Relaxed surfaces of Sc2PtGe (Amm2)

Miller indices refer to the conventional cell with roughly a = 4.2 Å, b = 3.6 Å, c = 10.2 Å. A slab's termination, or an adsorbate's site, needn't be the most stable one. Unless it was free, the lattice is the bulk crystal's, which may come from another functional.

A (001) slab (3 Ge, 3 Pt and 6 Sc atoms), relaxed in r2SCAN with the first 4 atoms held:
12
Lattice="3.5385 0 0 0 4.1824 0 0 0 28.0445" pbc="T T F"
Sc 1.769 0 12.562
Ge 0 2.091 13.182
Pt 0 0 14.903
Sc 1.769 2.091 15.482
Sc 0 0 7.662
Ge 1.769 2.091 7.937
Pt 1.769 0 9.795
Sc 0 2.091 10.362
Sc 0 0 17.695
Ge 1.769 2.091 18.283
Pt 1.769 0 19.937
Sc 0 2.091 20.538

A (111) slab (6 Ge, 6 Pt and 12 Sc atoms), relaxed in r2SCAN with the first 8 atoms held:
24
Lattice="5.4098 0 0 -1.1573 5.3548 0 0 0 28.8253" pbc="T T F"
Pt 4.496 3.31 12.674
Sc 0.213 0.751 12.822
Sc 1.706 3.876 13.382
Ge 2.87 1.325 13.54
Pt 4.496 0.043 15.285
Sc 4.465 2.839 15.433
Sc 1.706 0.609 15.993
Ge 1.713 3.413 16.152
Pt 0.352 4.084 7.631
Sc 1.465 1.427 7.701
Ge 4.113 2.091 8.004
Sc 2.963 4.681 8.166
Pt 0.293 1.164 10.062
Sc 0.233 3.949 10.224
Sc 2.933 1.754 10.714
Ge 2.906 4.548 10.906
Pt 3.331 2.088 17.922
Sc 3.342 4.895 18.02
Sc 0.537 2.662 18.537
Ge 1.736 0.098 18.778
Pt 2.356 3.964 20.39
Sc 3.486 1.407 20.621
Sc -0.482 4.501 21.127
Ge 0.817 1.916 21.252
